Relaxed surfaces of Ti4ZnN3 (Cmcm)

Miller indices refer to the conventional cell with roughly a = 3.0 Å, b = 27.8 Å, c = 4.2 Å. A slab's termination, or an adsorbate's site, needn't be the most stable one. Unless it was free, the lattice is the bulk crystal's, which may come from another functional.

A (001) slab (18 N, 24 Ti and 6 Zn atoms), relaxed in r2SCAN:
48
Lattice="2.9872 0 0 -1.4936 14.0853 0 0 0 25.1908" pbc="T T F"
N 1.494 3.287 7.303
N 1.494 6.307 7.262
N 1.494 9.305 7.251
Zn 0 13.494 7.308
Ti 0 4.822 7.443
Ti 0 7.761 7.444
Ti 0 10.648 7.46
Ti 0 1.951 7.559
N 0 4.841 9.441
N 0 7.792 9.427
Ti 1.494 12.268 9.431
Zn 1.494 0.656 9.476
Ti 1.494 3.407 9.478
Ti 1.494 6.292 9.456
Ti 1.494 9.337 9.458
N 0 10.831 9.453
Ti 0 4.742 11.54
Ti 0 7.798 11.513
Ti 0 10.704 11.529
Zn 0 13.429 11.55
Ti 0 1.836 11.562
N 1.494 3.248 11.558
N 1.494 6.297 11.567
N 1.494 9.276 11.557
Zn 1.494 0.656 13.641
N 0 4.809 13.634
N 0 7.789 13.623
N 0 10.838 13.632
Ti 1.494 12.249 13.628
Ti 1.494 3.381 13.662
Ti 1.494 6.287 13.678
Ti 1.494 9.343 13.651
N 1.494 3.254 15.738
Ti 0 4.748 15.732
Ti 0 7.793 15.735
N 1.494 9.244 15.75
Ti 0 10.678 15.713
Zn 0 13.43 15.714
Ti 0 1.817 15.759
N 1.494 6.293 15.764
Ti 1.494 12.134 17.632
Ti 1.494 3.437 17.731
Ti 1.494 6.325 17.747
Ti 1.494 9.263 17.747
Zn 1.494 0.591 17.883
N 0 4.78 17.939
N 0 7.779 17.929
N 0 10.799 17.888

A (190) slab (30 N, 40 Ti and 10 Zn atoms), relaxed in r2SCAN:
80
Lattice="4.1963 0 0 0 19.4705 0 0 0 24.2365" pbc="T T F"
N 3.147 4.824 7.523
Zn 1.049 8.496 7.501
N 1.049 2.669 7.666
Ti 1.049 4.671 7.672
N 3.147 0.585 7.761
Ti 3.147 6.803 7.778
N 1.049 13.696 7.782
N 3.147 15.885 7.794
N 1.049 17.979 7.793
Ti 1.049 0.582 7.902
Ti 3.147 2.733 7.867
Ti 3.147 17.948 7.95
Ti 1.049 11.675 8.028
Ti 3.147 13.896 8.002
Ti 1.049 15.884 7.976
Zn 3.147 9.703 8.174
Zn 1.049 6.691 9.535
Ti 1.049 2.732 9.791
Ti 3.147 4.842 9.752
N 1.049 0.645 9.885
N 3.147 2.787 9.883
Ti 3.147 0.705 9.965
N 1.049 11.633 10.034
Ti 1.049 13.747 9.991
N 3.147 13.792 10.032
N 1.049 15.898 9.991
Ti 3.147 15.876 9.983
Ti 1.049 17.996 9.96
N 3.147 18.02 9.95
Ti 1.049 9.562 10.099
Ti 3.147 11.73 10.067
Zn 3.147 7.664 10.428
Zn 1.049 4.68 11.689
Ti 3.147 2.803 11.928
Ti 1.049 0.64 11.951
N 3.147 0.741 12.068
Ti 1.049 11.677 12.101
N 1.049 13.824 12.127
Ti 3.147 13.832 12.137
Ti 1.049 15.951 12.099
N 3.147 15.958 12.11
N 1.049 18.063 12.081
Ti 3.147 18.105 12.135
N 1.049 9.571 12.169
N 3.147 11.72 12.156
Ti 1.049 7.509 12.308
Ti 3.147 9.672 12.285
Zn 3.147 5.632 12.548
Zn 1.049 2.648 13.808
Ti 3.147 0.75 14.137
N 3.147 13.884 14.245
N 1.049 15.991 14.204
Ti 3.147 16.035 14.245
Ti 1.049 18.052 14.169
N 3.147 18.149 14.203
Ti 1.049 9.607 14.272
N 1.049 11.763 14.286
Ti 3.147 11.787 14.276
Ti 1.049 13.906 14.253
N 1.049 7.525 14.354
Ti 3.147 7.58 14.445
N 3.147 9.667 14.352
Ti 1.049 5.471 14.484
Zn 3.147 3.621 14.702
Zn 1.049 0.609 16.062
Ti 1.049 15.886 16.234
Ti 3.147 18.108 16.208
Ti 3.147 9.731 16.335
Ti 1.049 11.834 16.286
Ti 3.147 13.899 16.261
Ti 1.049 7.579 16.37
N 3.147 11.803 16.444
N 1.049 13.897 16.443
Ti 1.049 3.509 16.459
N 1.049 9.727 16.476
N 3.147 16.087 16.454
Ti 3.147 5.641 16.564
N 3.147 7.643 16.57
Zn 3.147 1.816 16.735
N 1.049 5.488 16.714

A (170) slab (30 N, 40 Ti and 10 Zn atoms), relaxed in r2SCAN:
80
Lattice="4.1963 0 0 0 17.5417 0 0 0 26.4702" pbc="T T F"
Ti 3.147 15.837 7.47
N 3.147 13.903 7.557
Ti 1.049 13.789 7.722
N 1.049 11.809 7.954
Zn 3.147 0.974 8.104
Ti 3.147 11.902 8.148
N 3.147 9.78 8.307
Ti 1.049 9.81 8.448
N 1.049 7.748 8.585
Ti 3.147 7.747 8.748
N 3.147 5.696 8.834
Ti 1.049 5.698 9.019
N 1.049 3.591 9.111
Zn 1.049 16.182 9.079
Ti 3.147 3.725 9.221
Ti 1.049 1.62 9.476
Ti 3.147 14.256 9.75
Ti 1.049 12.159 10.057
N 3.147 12.234 10.14
Zn 3.147 17.01 10.166
N 1.049 10.114 10.417
Ti 3.147 10.179 10.483
Ti 1.049 8.039 10.737
N 3.147 8.043 10.727
Ti 3.147 5.929 11.027
N 1.049 5.958 11.004
Ti 1.049 3.836 11.269
N 3.147 3.874 11.276
N 1.049 1.733 11.532
Ti 3.147 1.855 11.558
Zn 1.049 14.328 11.683
Ti 1.049 17.237 11.864
Ti 3.147 12.505 12.174
Zn 3.147 15.388 12.394
Ti 1.049 10.364 12.459
N 3.147 10.475 12.564
N 1.049 8.352 12.84
Ti 3.147 8.39 12.871
Ti 1.049 6.262 13.091
N 3.147 6.266 13.102
N 1.049 4.153 13.368
Ti 3.147 4.158 13.379
Ti 1.049 2.03 13.599
N 3.147 2.068 13.63
N 1.049 17.487 13.906
Ti 3.147 0.056 14.012
Zn 1.049 12.573 14.076
Ti 1.049 15.457 14.296
Ti 3.147 10.725 14.606
Zn 3.147 13.634 14.787
Ti 1.049 8.565 14.912
N 3.147 8.686 14.939
N 1.049 6.545 15.194
Ti 3.147 6.583 15.201
Ti 1.049 4.49 15.443
N 3.147 4.461 15.467
N 1.049 2.376 15.744
Ti 3.147 2.381 15.733
Ti 1.049 0.24 15.987
N 3.147 0.306 16.054
Zn 1.049 10.952 16.304
N 1.049 15.728 16.33
Ti 3.147 15.802 16.413
Ti 1.049 13.706 16.72
Ti 3.147 8.799 16.994
Ti 1.049 6.695 17.249
N 3.147 6.829 17.359
Zn 3.147 11.779 17.391
Ti 3.147 4.721 17.451
N 1.049 4.723 17.636
Ti 1.049 2.672 17.723
N 3.147 2.672 17.886
Ti 3.147 0.61 18.023
N 1.049 0.64 18.163
Ti 1.049 16.06 18.323
Zn 1.049 9.446 18.366
N 3.147 16.152 18.516
Ti 3.147 14.173 18.748
N 1.049 14.058 18.913
Ti 1.049 12.125 19

A (021) slab (18 N, 24 Ti and 6 Zn atoms), relaxed in r2SCAN:
48
Lattice="2.9872 0 0 -1.4936 14.6971 0 0 0 26.8423" pbc="T T F"
Ti 0 10.004 7.525
N 1.494 8.634 7.698
Zn 0 14.294 8.184
Ti 0 7.208 8.283
N 1.494 5.764 8.511
Ti 1.494 12.098 8.998
Ti 0 4.373 9.071
N 1.494 2.878 9.332
N 0 10.711 9.371
Ti 0 1.583 9.721
Ti 1.494 9.27 9.796
N 0 7.774 10.178
Ti 1.494 6.329 10.621
Zn 0 13.812 10.628
N 0 4.91 10.994
Ti 1.494 3.539 11.414
Ti 0 11.167 11.405
N 1.494 9.801 11.824
Zn 1.494 0.953 12.206
Ti 0 8.369 12.181
N 1.494 6.935 12.637
Ti 0 5.432 13.03
Ti 1.494 13.239 12.951
N 0 11.892 13.378
N 1.494 4.003 13.464
Ti 1.494 10.464 13.812
Ti 0 2.657 13.891
N 0 8.96 14.205
Zn 1.494 0.245 14.636
Ti 1.494 7.527 14.662
N 0 6.095 15.019
Ti 1.494 4.728 15.438
Ti 0 12.356 15.428
N 1.494 10.985 15.848
Zn 1.494 2.083 16.215
Ti 0 9.566 16.222
N 1.494 8.122 16.664
Ti 0 6.626 17.047
Ti 1.494 14.313 17.122
N 1.494 5.184 17.471
N 0 13.017 17.51
Ti 0 3.798 17.845
Ti 1.494 11.523 17.771
N 0 10.131 18.331
Ti 1.494 8.687 18.559
Zn 1.494 1.602 18.659
N 0 7.261 19.145
Ti 1.494 5.891 19.317
